Relaxed structures from a DFT study of Sc in place of Hf at the 180° domain wall on (100) in polar orthorhombic (Pca21) HfO2

They can include metastable forms and reference structures, such as a clean host or a free molecule. Learned potentials proposed many of the starting structures, and made any amorphous part.

The defect with the wall at one place (Hf63O128Sc, charge -1), relaxed in r2SCAN+rVV10:
192
Lattice="5.0433 5.0175 0 -5.0433 5.0175 0 -0.0796 -0.0986 41.7542" pbc="T T T"
Hf 0.085 4.922 0.158
Hf 0.085 9.94 0.158
O -2.802 5.771 0.616
O 2.242 5.771 0.616
O -1.255 3.394 1.262
O -1.255 8.411 1.262
O 1.265 3.589 1.366
O 1.264 8.606 1.366
O -0.482 0.777 1.949
O -0.483 5.794 1.948
Hf -2.417 4.877 2.43
Hf 2.627 4.877 2.43
Hf 0.056 2.556 2.771
Hf 0.056 7.573 2.771
O -3.093 6.614 3.246
O 1.95 6.614 3.246
O -1.18 3.931 3.854
O 3.863 3.931 3.854
O -3.708 3.915 3.98
O 1.335 3.915 3.98
O -0.601 1.575 4.532
O -0.601 6.593 4.532
Hf -2.449 2.55 5.037
Hf -2.449 7.567 5.037
Hf 0.076 4.876 5.386
Hf 0.076 9.894 5.386
O -3.122 5.853 5.884
O 1.922 5.853 5.884
O -1.187 3.504 6.446
O -1.187 8.521 6.446
O 1.334 3.507 6.593
O 1.334 8.525 6.593
O -0.6 0.835 7.148
O -0.6 5.853 7.148
Hf -2.446 4.877 7.656
Hf 2.597 4.877 7.656
Hf 0.077 2.549 8.002
Hf 0.077 7.566 8.002
O -3.117 6.595 8.499
O 1.926 6.595 8.499
O -1.185 3.919 9.054
O 3.858 3.919 9.054
O -3.708 3.923 9.196
O 1.335 3.923 9.196
O -0.586 1.581 9.777
O -0.586 6.599 9.777
Hf -2.445 2.552 10.274
Hf -2.444 7.569 10.274
Hf 0.085 4.876 10.618
Hf 0.085 9.894 10.618
O -3.087 5.825 11.09
O 1.957 5.825 11.09
O -1.191 3.527 11.668
O -1.191 8.545 11.668
O 1.329 3.483 11.78
O 1.328 8.501 11.78
O -0.494 0.791 12.441
O -0.494 5.809 12.441
Hf -2.45 4.887 12.883
Hf 2.593 4.887 12.883
Hf 0.111 2.567 13.214
Hf 0.111 7.585 13.214
O -2.818 6.731 13.591
O 2.225 6.73 13.591
O -1.288 3.788 14.331
O 3.755 3.789 14.332
O -3.81 4.126 14.335
O 1.233 4.126 14.336
O 0.239 1.709 15.075
O 0.239 6.726 15.075
Hf 2.364 2.563 15.491
Hf 2.364 7.58 15.49
Hf -0.127 4.884 15.822
Hf 4.917 4.885 15.823
O -2.082 5.799 16.219
O 2.962 5.8 16.22
O 1.137 3.474 16.893
O 1.137 8.492 16.891
O -1.386 3.525 16.997
O -1.386 8.542 16.997
O 0.512 0.806 17.573
O 0.512 5.821 17.572
Hf -2.662 4.865 18.088
Hf 2.38 4.865 18.088
Hf -0.135 2.545 18.432
Hf -0.136 7.558 18.431
O -1.995 6.595 18.882
O 3.051 6.594 18.884
O -3.917 3.919 19.47
O 1.126 3.922 19.479
O -1.395 3.908 19.619
O 3.647 3.907 19.613
O 0.54 1.568 20.159
O 0.539 6.582 20.159
Hf 2.383 2.545 20.704
Hf 2.385 7.563 20.704
Hf 4.906 4.875 21.041
Hf -0.137 4.875 21.061
O -1.983 5.846 21.515
O 3.063 5.846 21.517
O 1.125 3.492 22.088
O 1.119 8.517 22.062
O -1.401 3.504 22.239
O -1.397 8.52 22.223
O 0.54 0.83 22.767
O 0.549 5.858 22.775
Hf -2.669 4.859 23.322
Hf 2.393 4.867 23.323
Hf -0.139 2.521 23.685
Hf -0.145 7.57 23.663
O -1.977 6.568 24.141
O 3.062 6.582 24.147
O -3.91 3.882 24.663
O 1.113 3.937 24.695
O 3.629 3.899 24.832
O -1.401 3.912 24.862
O 0.563 1.576 25.383
O 0.524 6.581 25.401
Hf 2.376 2.546 25.906
Hf 2.352 7.575 25.926
Hf -0.147 4.878 26.261
Sc 4.865 4.893 26.257
O -1.975 5.858 26.768
O 2.999 5.869 26.78
O 1.108 3.511 27.307
O 1.118 8.498 27.341
O -1.407 3.508 27.475
O -1.429 8.511 27.482
O 0.55 0.851 28.034
O 0.512 5.843 28.037
Hf -2.693 4.884 28.497
Hf 2.379 4.882 28.494
Hf -0.146 2.538 28.848
Hf -0.15 7.581 28.837
O -1.989 6.578 29.4
O 3.064 6.58 29.4
O -3.932 3.921 29.944
O 1.115 3.91 29.927
O -1.413 3.92 30.095
O 3.637 3.921 30.093
O 0.539 6.59 30.641
O 0.532 1.575 30.654
Hf -2.669 2.545 31.119
Hf 2.375 2.543 31.116
Hf -0.144 4.876 31.454
Hf 4.899 4.875 31.467
O -1.981 5.86 32.014
O 3.062 5.86 32.014
O 1.117 3.514 32.547
O 1.118 8.528 32.553
O -1.405 3.504 32.707
O -1.405 8.521 32.707
O 0.539 0.836 33.263
O 0.537 5.854 33.259
Hf -2.662 4.88 33.738
Hf 2.378 4.881 33.737
Hf -0.142 2.551 34.08
Hf -0.142 7.567 34.082
O -1.98 6.586 34.627
O 3.062 6.586 34.626
O -3.923 3.913 35.166
O 1.12 3.913 35.164
O -1.401 3.925 35.316
O 3.642 3.925 35.316
O 0.537 1.573 35.881
O 0.538 6.59 35.881
Hf -2.663 2.547 36.355
Hf 2.38 2.547 36.355
Hf -0.137 4.874 36.703
Hf 4.906 4.874 36.702
O -1.982 5.854 37.237
O 3.061 5.853 37.237
O 1.122 3.514 37.782
O 1.122 8.531 37.782
O -1.406 3.493 37.908
O -1.406 8.51 37.908
O 0.51 0.812 38.52
O 0.51 5.829 38.52
Hf -2.643 4.872 38.969
Hf 2.401 4.872 38.969
Hf -0.166 2.55 39.31
Hf -0.166 7.567 39.31
O -2.096 6.645 39.819
O 2.947 6.645 39.818
O -3.852 3.842 40.397
O 1.191 3.841 40.396
O -1.334 4.029 40.504
O 3.71 4.029 40.504
O 0.226 1.659 41.148
O 0.227 6.676 41.148
Hf -2.671 2.507 41.582
Hf 2.372 2.507 41.582

The defect with the wall at one place (Hf63O128Sc, charge -1), relaxed in r2SCAN+rVV10:
192
Lattice="5.0433 5.0175 0 -5.0433 5.0175 0 -0.0796 -0.0986 41.7542" pbc="T T T"
Hf 0.093 4.923 0.171
Hf 0.093 9.94 0.17
O -2.805 5.771 0.605
O 2.238 5.771 0.605
O -1.245 3.401 1.25
O -1.245 8.419 1.25
O 1.273 3.588 1.357
O 1.274 8.606 1.357
O -0.483 0.785 1.935
O -0.482 5.802 1.935
Hf -2.413 4.88 2.442
Hf 2.63 4.88 2.442
Hf 0.063 2.558 2.783
Hf 0.063 7.576 2.783
O -3.09 6.618 3.233
O 1.954 6.618 3.233
O -1.174 3.937 3.845
O 3.869 3.937 3.844
O -3.702 3.917 3.971
O 1.342 3.916 3.971
O -0.599 1.577 4.516
O -0.599 6.594 4.515
Hf -2.443 7.573 5.05
Hf -2.443 2.556 5.05
Hf 0.082 4.882 5.397
Hf 0.082 9.9 5.398
O -3.119 5.858 5.873
O 1.924 5.858 5.872
O -1.18 3.506 6.437
O -1.18 8.523 6.435
O 1.341 3.517 6.589
O 1.342 8.534 6.588
O -0.602 0.845 7.127
O -0.602 5.861 7.126
Hf -2.44 4.88 7.671
Hf 2.603 4.88 7.671
Hf 0.081 2.552 8.015
Hf 0.081 7.564 8.014
O -3.123 6.592 8.493
O 1.923 6.594 8.492
O -1.178 3.927 9.049
O 3.865 3.924 9.04
O -3.7 3.918 9.2
O 1.342 3.918 9.207
O -0.604 1.571 9.738
O -0.603 6.584 9.738
Hf -2.439 2.554 10.291
Hf -2.441 7.572 10.29
Hf 0.084 4.886 10.645
Hf 0.085 9.904 10.625
O -3.122 5.859 11.111
O 1.924 5.859 11.108
O -1.171 8.53 11.643
O -1.177 3.506 11.668
O 1.349 3.514 11.827
O 1.344 8.53 11.81
O -0.596 0.843 12.351
O -0.605 5.871 12.359
Hf -2.446 4.878 12.91
Hf 2.615 4.871 12.908
Hf 0.092 7.581 13.249
Hf 0.086 2.531 13.271
O -3.116 6.592 13.735
O 1.922 6.578 13.729
O 3.857 3.891 14.247
O -1.166 3.945 14.28
O -3.682 3.91 14.418
O 1.348 3.923 14.449
O -0.615 1.585 14.97
O -0.578 6.59 14.987
Hf -2.429 2.557 15.493
Hf -2.405 7.585 15.512
Sc -4.918 4.905 15.843
Hf 0.094 4.888 15.848
O -3.053 5.879 16.366
O 1.923 5.868 16.355
O -1.162 3.522 16.894
O -1.171 8.509 16.927
O 1.354 3.518 17.06
O 1.375 8.521 17.067
O -0.602 0.861 17.623
O -0.564 5.853 17.625
Hf -2.432 4.892 18.08
Hf 2.64 4.894 18.083
Hf 0.094 2.549 18.434
Hf 0.096 7.592 18.423
O -3.114 6.593 18.984
O 1.938 6.591 18.984
O -1.168 3.92 19.514
O 3.878 3.932 19.531
O -3.692 3.935 19.674
O 1.359 3.933 19.676
O -0.579 1.588 20.247
O -0.586 6.603 20.235
Hf -2.43 2.554 20.7
Hf -2.429 7.574 20.704
Hf 0.094 4.886 21.041
Hf -4.95 4.884 21.053
O -3.105 5.863 21.594
O 1.938 5.864 21.594
O -1.171 3.525 22.134
O -1.171 8.539 22.141
O 1.35 3.51 22.278
O 1.35 8.527 22.278
O -0.574 0.835 22.873
O -0.572 5.853 22.869
Hf -2.43 4.887 23.32
Hf 2.61 4.887 23.322
Hf 0.095 2.566 23.663
Hf 0.094 7.582 23.665
O -3.08 6.625 24.18
O 1.962 6.625 24.181
O -1.182 3.905 24.756
O 3.86 3.906 24.758
O -3.705 3.956 24.861
O 1.337 3.956 24.861
O -0.487 1.631 25.534
O -0.488 6.647 25.534
Hf -2.442 2.546 25.93
Hf -2.443 7.563 25.93
Hf -4.933 4.867 26.262
Hf 0.11 4.867 26.262
O -2.808 5.722 26.679
O 2.235 5.722 26.679
O 1.24 3.304 27.418
O -1.282 3.642 27.422
O 1.24 8.322 27.418
O -1.282 8.659 27.422
O 0.248 0.699 28.163
O 0.249 5.717 28.163
Hf -2.682 4.863 28.539
Hf 2.362 4.863 28.539
Hf -0.121 2.543 28.869
Hf -0.12 7.561 28.869
O -2.077 6.638 29.313
O 2.966 6.639 29.313
O -3.9 3.947 29.974
O 1.143 3.947 29.973
O -1.38 3.902 30.085
O 3.663 3.902 30.086
O 0.515 1.605 30.664
O 0.515 6.623 30.664
Hf -2.657 2.554 31.135
Hf 2.386 2.554 31.135
Hf -0.128 4.878 31.479
Hf 4.915 4.878 31.479
O -1.987 5.849 31.977
O 3.057 5.849 31.977
O 1.135 3.507 32.557
O 1.135 8.525 32.557
O -1.388 3.511 32.699
O -1.388 8.528 32.699
O 0.544 0.835 33.255
O 0.544 5.852 33.255
Hf -2.651 4.881 33.75
Hf 2.393 4.881 33.75
Hf -0.127 2.553 34.096
Hf -0.127 7.57 34.096
O -1.974 6.595 34.606
O 3.069 6.595 34.606
O -3.909 3.923 35.161
O 1.135 3.923 35.161
O -1.388 3.926 35.307
O 3.656 3.926 35.307
O 0.547 1.577 35.87
O 0.547 6.595 35.87
Hf -2.651 2.554 36.367
Hf 2.392 2.554 36.367
Hf -0.127 4.88 36.715
Hf 4.917 4.88 36.715
O -1.975 5.854 37.222
O 3.069 5.855 37.222
O 1.132 3.515 37.773
O 1.132 8.532 37.773
O -1.395 3.498 37.899
O -1.395 8.516 37.899
O 0.517 0.816 38.508
O 0.517 5.834 38.508
Hf -2.633 4.874 38.981
Hf 2.411 4.874 38.981
Hf -0.16 2.553 39.322
Hf -0.16 7.57 39.322
O -2.094 6.653 39.805
O 2.949 6.653 39.805
O -3.842 3.841 40.387
O 1.202 3.842 40.387
O -1.322 4.036 40.491
O 3.721 4.036 40.491
O 0.224 1.659 41.137
O 0.224 6.676 41.137
Hf -2.663 2.508 41.594
Hf 2.38 2.508 41.594

The defect with the wall at one place (Hf63O128Sc, charge -1), relaxed in r2SCAN+rVV10:
192
Lattice="5.0433 5.0175 0 -5.0433 5.0175 0 -0.0796 -0.0986 41.7542" pbc="T T T"
Hf 0.085 4.92 0.165
Hf 0.085 9.938 0.165
O -2.807 5.769 0.611
O 2.236 5.769 0.611
O -1.254 3.395 1.256
O -1.254 8.413 1.256
O 1.265 3.586 1.362
O 1.265 8.604 1.362
O -0.486 0.778 1.942
O -0.487 5.796 1.942
Hf -2.419 4.876 2.437
Hf 2.624 4.877 2.436
Hf 0.056 2.555 2.777
Hf 0.055 7.572 2.777
O -3.095 6.614 3.239
O 1.948 6.614 3.239
O -1.182 3.932 3.85
O 3.862 3.932 3.85
O -3.709 3.914 3.975
O 1.334 3.914 3.975
O -0.603 1.574 4.524
O -0.603 6.592 4.524
Hf -2.45 2.551 5.043
Hf -2.45 7.568 5.043
Hf 0.075 4.877 5.392
Hf 0.075 9.895 5.392
O -3.123 5.851 5.877
O 1.921 5.851 5.876
O -1.188 3.503 6.441
O -1.188 8.52 6.441
O 1.333 3.508 6.588
O 1.333 8.526 6.587
O -0.602 0.836 7.14
O -0.601 5.854 7.14
Hf -2.448 4.876 7.662
Hf 2.595 4.876 7.662
Hf 0.076 2.547 8.008
Hf 0.076 7.566 8.008
O -3.117 6.596 8.491
O 1.925 6.596 8.491
O -1.186 3.92 9.049
O 3.857 3.921 9.049
O -3.71 3.922 9.191
O 1.334 3.921 9.192
O -0.587 1.58 9.769
O -0.588 6.598 9.769
Hf -2.446 2.553 10.28
Hf -2.446 7.571 10.28
Hf 0.084 4.878 10.624
Hf 0.084 9.895 10.625
O -3.087 5.824 11.083
O 1.957 5.824 11.083
O -1.192 3.527 11.663
O -1.193 8.545 11.662
O 1.327 3.485 11.777
O 1.327 8.501 11.774
O -0.495 0.794 12.435
O -0.494 5.81 12.432
Hf -2.451 4.887 12.889
Hf 2.591 4.886 12.891
Hf 0.111 2.57 13.221
Hf 0.112 7.583 13.22
O -2.82 6.732 13.585
O 2.225 6.731 13.586
O -1.289 3.789 14.329
O 3.753 3.787 14.324
O -3.812 4.125 14.326
O 1.23 4.125 14.337
O 0.238 1.708 15.07
O 0.236 6.72 15.068
Hf 2.36 2.56 15.498
Hf 2.366 7.58 15.496
Hf -0.129 4.885 15.841
Hf 4.914 4.883 15.821
O -2.086 5.797 16.214
O 2.961 5.798 16.216
O 1.135 3.468 16.901
O 1.13 8.493 16.873
O -1.391 3.522 17.001
O -1.388 8.537 16.985
O 0.503 0.799 17.567
O 0.514 5.83 17.574
Hf -2.674 4.854 18.094
Hf 2.386 4.862 18.094
Hf -0.144 7.575 18.435
Hf -0.138 2.525 18.456
O -1.994 6.58 18.884
O 3.043 6.595 18.89
O -3.908 3.889 19.449
O 1.117 3.942 19.48
O -1.399 3.911 19.629
O 3.631 3.899 19.598
O 0.555 1.584 20.159
O 0.515 6.588 20.176
Hf 2.376 2.548 20.675
Hf 2.353 7.575 20.695
Hf -0.144 4.877 21.032
Sc 4.87 4.892 21.026
O -1.98 5.855 21.53
O 2.995 5.865 21.541
O 1.113 3.508 22.081
O 1.123 8.495 22.115
O -1.404 3.508 22.243
O -1.425 8.51 22.25
O 0.549 0.848 22.805
O 0.512 5.84 22.807
Hf -2.692 4.883 23.266
Hf 2.382 4.881 23.262
Hf -0.143 2.538 23.617
Hf -0.147 7.58 23.607
O -1.987 6.578 24.167
O 3.064 6.58 24.168
O -3.929 3.922 24.714
O 1.118 3.911 24.697
O -1.411 3.919 24.864
O 3.639 3.921 24.862
O 0.534 1.575 25.423
O 0.541 6.59 25.41
Hf -2.667 2.545 25.888
Hf 2.378 2.543 25.885
Hf -0.142 4.876 26.223
Hf 4.902 4.875 26.236
O -1.978 5.861 26.784
O 3.065 5.861 26.784
O 1.119 3.513 27.315
O 1.119 8.528 27.322
O -1.403 3.505 27.478
O -1.404 8.523 27.478
O 0.543 0.836 28.03
O 0.54 5.854 28.026
Hf -2.661 4.88 28.508
Hf 2.378 4.881 28.507
Hf -0.139 2.55 28.848
Hf -0.138 7.566 28.85
O -1.975 6.583 29.398
O 3.068 6.583 29.397
O -3.921 3.914 29.934
O 1.121 3.913 29.932
O -1.4 3.92 30.092
O 3.642 3.92 30.092
O 0.544 1.571 30.641
O 0.545 6.587 30.64
Hf -2.66 2.545 31.127
Hf 2.383 2.545 31.127
Hf -0.137 4.876 31.47
Hf 4.907 4.876 31.469
O -1.974 5.858 32.01
O 3.069 5.858 32.01
O 1.123 3.511 32.547
O 1.123 8.528 32.547
O -1.399 3.504 32.704
O -1.399 8.522 32.704
O 0.545 0.837 33.256
O 0.545 5.855 33.256
Hf -2.658 4.879 33.746
Hf 2.385 4.879 33.745
Hf -0.138 2.548 34.089
Hf -0.138 7.566 34.089
O -1.977 6.586 34.621
O 3.067 6.586 34.621
O -3.92 3.914 35.161
O 1.124 3.914 35.161
O -1.398 3.923 35.313
O 3.645 3.923 35.313
O 0.541 1.571 35.875
O 0.541 6.589 35.875
Hf -2.66 2.548 36.362
Hf 2.383 2.548 36.362
Hf -0.136 4.875 36.709
Hf 4.908 4.875 36.709
O -1.981 5.852 37.232
O 3.062 5.852 37.232
O 1.123 3.512 37.778
O 1.123 8.53 37.778
O -1.405 3.493 37.904
O -1.405 8.511 37.904
O 0.51 0.812 38.514
O 0.51 5.829 38.514
Hf -2.642 4.87 38.976
Hf 2.402 4.87 38.976
Hf -0.167 2.549 39.317
Hf -0.167 7.566 39.317
O -2.099 6.647 39.812
O 2.944 6.647 39.812
O -3.851 3.839 40.392
O 1.192 3.839 40.392
O -1.332 4.03 40.498
O 3.711 4.03 40.498
O 0.222 1.656 41.143
O 0.221 6.674 41.143
Hf -2.671 2.505 41.588
Hf 2.372 2.505 41.588

The defect with the wall at one place (Hf63O128Sc, charge -1), relaxed in r2SCAN+rVV10:
192
Lattice="5.0433 5.0175 0 -5.0433 5.0175 0 -0.0796 -0.0986 41.7542" pbc="T T T"
Hf 0.084 4.918 0.165
Hf 0.084 9.936 0.165
O -2.809 5.766 0.611
O 2.234 5.766 0.611
O -1.257 3.392 1.256
O -1.256 8.41 1.256
O 1.263 3.584 1.362
O 1.263 8.601 1.362
O -0.489 0.775 1.942
O -0.489 5.793 1.942
Hf -2.421 4.873 2.437
Hf 2.622 4.873 2.437
Hf 0.053 2.552 2.777
Hf 0.053 7.569 2.777
O -3.099 6.61 3.24
O 1.945 6.61 3.24
O -1.184 3.928 3.85
O 3.859 3.928 3.85
O -3.712 3.91 3.976
O 1.331 3.91 3.977
O -0.607 1.57 4.523
O -0.607 6.587 4.523
Hf -2.454 2.546 5.044
Hf -2.454 7.564 5.044
Hf 0.071 4.873 5.392
Hf 0.071 9.891 5.392
O -3.129 5.849 5.879
O 1.915 5.849 5.879
O -1.191 3.498 6.441
O -1.191 8.516 6.441
O 1.33 3.506 6.592
O 1.33 8.523 6.591
O -0.61 0.833 7.136
O -0.61 5.851 7.136
Hf -2.451 4.872 7.664
Hf 2.592 4.872 7.664
Hf 0.07 2.542 8.009
Hf 0.07 7.56 8.008
O -3.13 6.586 8.496
O 1.913 6.586 8.497
O -1.19 3.916 9.05
O 3.853 3.916 9.051
O -3.713 3.913 9.202
O 1.33 3.912 9.203
O -0.607 1.564 9.752
O -0.607 6.582 9.752
Hf -2.453 2.545 10.282
Hf -2.452 7.562 10.283
Hf 0.075 4.874 10.627
Hf 0.074 9.891 10.628
O -3.122 5.842 11.107
O 1.923 5.842 11.107
O -1.188 3.501 11.662
O -1.188 8.518 11.663
O 1.332 3.501 11.808
O 1.331 8.515 11.806
O -0.591 0.824 12.383
O -0.59 5.84 12.381
Hf -2.448 4.866 12.9
Hf 2.596 4.866 12.901
Hf 0.084 2.543 13.244
Hf 0.082 7.556 13.246
O -3.087 6.614 13.695
O 1.954 6.612 13.7
O -1.194 3.893 14.278
O 3.849 3.89 14.276
O -3.719 3.936 14.386
O 1.326 3.934 14.397
O -0.49 1.613 15.046
O -0.501 6.618 15.048
Hf -2.449 2.536 15.507
Hf -2.458 7.546 15.511
Hf -4.939 4.851 15.834
Hf 0.117 4.852 15.852
O -2.84 5.707 16.203
O 2.242 5.704 16.201
O -1.292 3.637 16.947
O 1.227 8.311 16.933
O -1.289 8.634 16.935
O 1.231 3.292 16.961
O 0.211 0.684 17.686
O 0.253 5.724 17.689
Hf -2.691 4.845 18.114
Hf 2.378 4.857 18.117
Hf -0.131 7.569 18.447
Hf -0.13 2.519 18.467
O -2.08 6.62 18.834
O 2.954 6.644 18.841
O -3.902 3.918 19.484
O 1.132 3.967 19.51
O -1.388 3.903 19.622
O 3.641 3.886 19.594
O 0.526 1.615 20.185
O 0.489 6.617 20.204
Hf 2.373 2.556 20.678
Hf 2.351 7.584 20.7
Hf -0.141 4.88 21.034
Sc 4.874 4.891 21.026
O -1.992 5.849 21.512
O 2.983 5.859 21.523
O 1.116 3.51 22.093
O 1.127 8.496 22.127
O -1.401 3.513 22.241
O -1.422 8.515 22.247
O 0.545 0.848 22.808
O 0.506 5.84 22.812
Hf -2.691 4.887 23.265
Hf 2.383 4.884 23.261
Hf -0.139 2.542 23.618
Hf -0.144 7.586 23.609
O -1.99 6.585 24.162
O 3.063 6.587 24.162
O -3.925 3.928 24.718
O 1.122 3.917 24.7
O -1.407 3.923 24.863
O 3.642 3.925 24.861
O 0.534 1.581 25.424
O 0.541 6.596 25.411
Hf -2.664 2.549 25.887
Hf 2.38 2.547 25.884
Hf -0.139 4.879 26.223
Hf 4.904 4.879 26.236
O -1.977 5.864 26.782
O 3.066 5.864 26.782
O 1.122 3.516 27.316
O 1.122 8.53 27.323
O -1.4 3.509 27.477
O -1.401 8.526 27.477
O 0.545 0.839 28.03
O 0.542 5.856 28.025
Hf -2.659 4.883 28.507
Hf 2.381 4.884 28.506
Hf -0.136 2.553 28.848
Hf -0.136 7.569 28.85
O -1.973 6.586 29.397
O 3.07 6.586 29.396
O -3.919 3.916 29.934
O 1.123 3.916 29.932
O -1.398 3.922 30.091
O 3.644 3.922 30.091
O 0.546 1.573 30.641
O 0.547 6.589 30.64
Hf -2.658 2.546 31.126
Hf 2.385 2.546 31.126
Hf -0.135 4.878 31.469
Hf 4.908 4.878 31.468
O -1.973 5.859 32.009
O 3.07 5.859 32.009
O 1.124 3.512 32.547
O 1.124 8.529 32.547
O -1.397 3.506 32.704
O -1.397 8.523 32.704
O 0.546 0.838 33.255
O 0.546 5.856 33.255
Hf -2.657 4.88 33.745
Hf 2.386 4.88 33.745
Hf -0.137 2.549 34.089
Hf -0.137 7.567 34.088
O -1.976 6.587 34.621
O 3.068 6.587 34.621
O -3.919 3.914 35.161
O 1.125 3.914 35.161
O -1.397 3.923 35.313
O 3.646 3.923 35.313
O 0.541 1.571 35.875
O 0.541 6.589 35.875
Hf -2.66 2.548 36.362
Hf 2.384 2.548 36.362
Hf -0.135 4.875 36.709
Hf 4.908 4.875 36.709
O -1.981 5.851 37.232
O 3.062 5.851 37.232
O 1.123 3.512 37.777
O 1.123 8.529 37.777
O -1.405 3.493 37.904
O -1.405 8.51 37.904
O 0.51 0.811 38.514
O 0.51 5.829 38.514
Hf -2.642 4.869 38.976
Hf 2.402 4.87 38.976
Hf -0.168 2.548 39.317
Hf -0.168 7.565 39.317
O -2.099 6.646 39.813
O 2.944 6.646 39.813
O -3.852 3.837 40.392
O 1.191 3.837 40.392
O -1.333 4.029 40.498
O 3.711 4.029 40.498
O 0.221 1.655 41.143
O 0.221 6.672 41.143
Hf -2.673 2.503 41.589
Hf 2.37 2.503 41.589

The defect with the wall at one place (Hf63O128Sc, charge -1), relaxed in r2SCAN+rVV10:
192
Lattice="5.0433 5.0175 0 -5.0433 5.0175 0 -0.0796 -0.0986 41.7542" pbc="T T T"
Hf 0.084 4.919 0.165
Hf 0.083 9.937 0.165
O -2.81 5.767 0.611
O 2.234 5.767 0.611
O -1.257 3.393 1.256
O -1.257 8.411 1.256
O 1.262 3.585 1.362
O 1.262 8.602 1.362
O -0.489 0.776 1.942
O -0.49 5.794 1.942
Hf -2.422 4.875 2.437
Hf 2.622 4.875 2.437
Hf 0.052 2.553 2.777
Hf 0.052 7.571 2.777
O -3.099 6.612 3.24
O 1.944 6.612 3.24
O -1.185 3.93 3.85
O 3.858 3.93 3.85
O -3.713 3.911 3.976
O 1.331 3.911 3.976
O -0.609 1.572 4.522
O -0.609 6.589 4.522
Hf -2.454 2.548 5.044
Hf -2.454 7.566 5.044
Hf 0.07 4.875 5.392
Hf 0.07 9.893 5.391
O -3.131 5.852 5.879
O 1.913 5.852 5.878
O -1.193 3.5 6.441
O -1.193 8.518 6.441
O 1.329 3.509 6.592
O 1.329 8.526 6.592
O -0.613 0.836 7.134
O -0.613 5.854 7.134
Hf -2.454 4.874 7.664
Hf 2.59 4.875 7.664
Hf 0.067 2.544 8.008
Hf 0.067 7.562 8.008
O -3.135 6.587 8.497
O 1.908 6.587 8.497
O -1.193 3.918 9.05
O 3.85 3.918 9.05
O -3.715 3.914 9.204
O 1.328 3.913 9.205
O -0.615 1.566 9.746
O -0.615 6.583 9.746
Hf -2.455 2.547 10.283
Hf -2.455 7.564 10.283
Hf 0.069 4.877 10.626
Hf 0.069 9.895 10.627
O -3.133 5.85 11.111
O 1.91 5.849 11.11
O -1.192 3.503 11.662
O -1.192 8.52 11.662
O 1.328 3.506 11.816
O 1.328 8.522 11.815
O -0.61 0.838 12.364
O -0.61 5.853 12.363
Hf -2.454 4.872 12.901
Hf 2.588 4.872 12.901
Hf 0.073 2.546 13.247
Hf 0.073 7.558 13.246
O -3.123 6.594 13.719
O 1.92 6.593 13.719
O -1.19 3.917 14.278
O 3.853 3.915 14.274
O -3.713 3.917 14.416
O 1.329 3.918 14.424
O -0.592 1.575 14.995
O -0.592 6.591 14.995
Hf -2.449 2.549 15.517
Hf -2.453 7.567 15.52
Hf -4.961 4.874 15.854
Hf 0.083 4.878 15.876
O -3.088 5.816 16.305
O 1.96 5.817 16.312
O -1.201 3.524 16.896
O -1.196 8.541 16.885
O 1.321 3.476 17.015
O 1.319 8.491 16.994
O -0.483 0.779 17.66
O -0.495 5.819 17.668
Hf -2.465 4.877 18.122
Hf 2.599 4.877 18.128
Hf 0.099 2.549 18.473
Hf 0.106 7.606 18.463
O -2.84 6.718 18.816
O 2.262 6.727 18.819
O 3.737 3.763 19.547
O -3.804 4.1 19.543
O -1.285 3.82 19.567
O 1.231 4.133 19.564
O 0.23 1.74 20.32
O 0.257 6.72 20.308
Hf 2.344 2.565 20.707
Hf 2.354 7.598 20.713
Hf -0.123 4.892 21.043
Sc 4.891 4.899 21.038
O -2.071 5.813 21.459
O 2.89 5.821 21.483
O 1.128 3.492 22.127
O -1.389 3.529 22.236
O -1.412 8.527 22.245
O 1.142 8.471 22.154
O 0.522 0.821 22.834
O 0.473 5.814 22.841
Hf -2.692 4.88 23.269
Hf 2.379 4.88 23.267
Hf -0.14 2.541 23.621
Hf -0.144 7.585 23.611
O -2.005 6.591 24.147
O 3.049 6.595 24.147
O -3.923 3.929 24.728
O 1.124 3.917 24.712
O -1.406 3.921 24.863
O 3.644 3.922 24.862
O 0.525 1.585 25.431
O 0.534 6.599 25.419
Hf -2.665 2.548 25.889
Hf 2.378 2.546 25.886
Hf -0.138 4.877 26.226
Hf 4.906 4.876 26.239
O -1.981 5.86 26.778
O 3.062 5.86 26.778
O 1.124 3.512 27.321
O 1.124 8.526 27.327
O -1.399 3.507 27.478
O -1.4 8.524 27.478
O 0.543 0.835 28.033
O 0.54 5.853 28.029
Hf -2.658 4.881 28.509
Hf 2.381 4.882 28.507
Hf -0.135 2.552 28.85
Hf -0.135 7.567 28.852
O -1.974 6.585 29.397
O 3.069 6.585 29.396
O -3.918 3.916 29.936
O 1.125 3.916 29.935
O -1.397 3.921 30.092
O 3.645 3.921 30.092
O 0.545 1.573 30.643
O 0.547 6.589 30.642
Hf -2.657 2.546 31.127
Hf 2.385 2.546 31.128
Hf -0.134 4.877 31.47
Hf 4.909 4.877 31.47
O -1.973 5.858 32.01
O 3.07 5.858 32.01
O 1.125 3.511 32.549
O 1.125 8.528 32.549
O -1.397 3.505 32.704
O -1.397 8.522 32.705
O 0.546 0.837 33.257
O 0.546 5.855 33.257
Hf -2.657 4.879 33.746
Hf 2.387 4.879 33.746
Hf -0.136 2.548 34.089
Hf -0.136 7.566 34.089
O -1.976 6.587 34.621
O 3.068 6.587 34.621
O -3.919 3.914 35.162
O 1.125 3.914 35.162
O -1.397 3.923 35.313
O 3.646 3.923 35.313
O 0.541 1.571 35.876
O 0.541 6.589 35.876
Hf -2.66 2.548 36.362
Hf 2.384 2.548 36.362
Hf -0.135 4.875 36.71
Hf 4.908 4.875 36.71
O -1.981 5.851 37.232
O 3.062 5.851 37.232
O 1.123 3.512 37.778
O 1.123 8.529 37.778
O -1.405 3.493 37.904
O -1.405 8.51 37.905
O 0.51 0.811 38.515
O 0.51 5.829 38.515
Hf -2.642 4.87 38.977
Hf 2.402 4.87 38.977
Hf -0.168 2.548 39.317
Hf -0.168 7.566 39.317
O -2.1 6.646 39.813
O 2.943 6.646 39.813
O -3.852 3.838 40.392
O 1.191 3.838 40.392
O -1.333 4.029 40.498
O 3.711 4.029 40.498
O 0.22 1.656 41.143
O 0.221 6.673 41.143
Hf -2.673 2.504 41.589
Hf 2.37 2.504 41.589
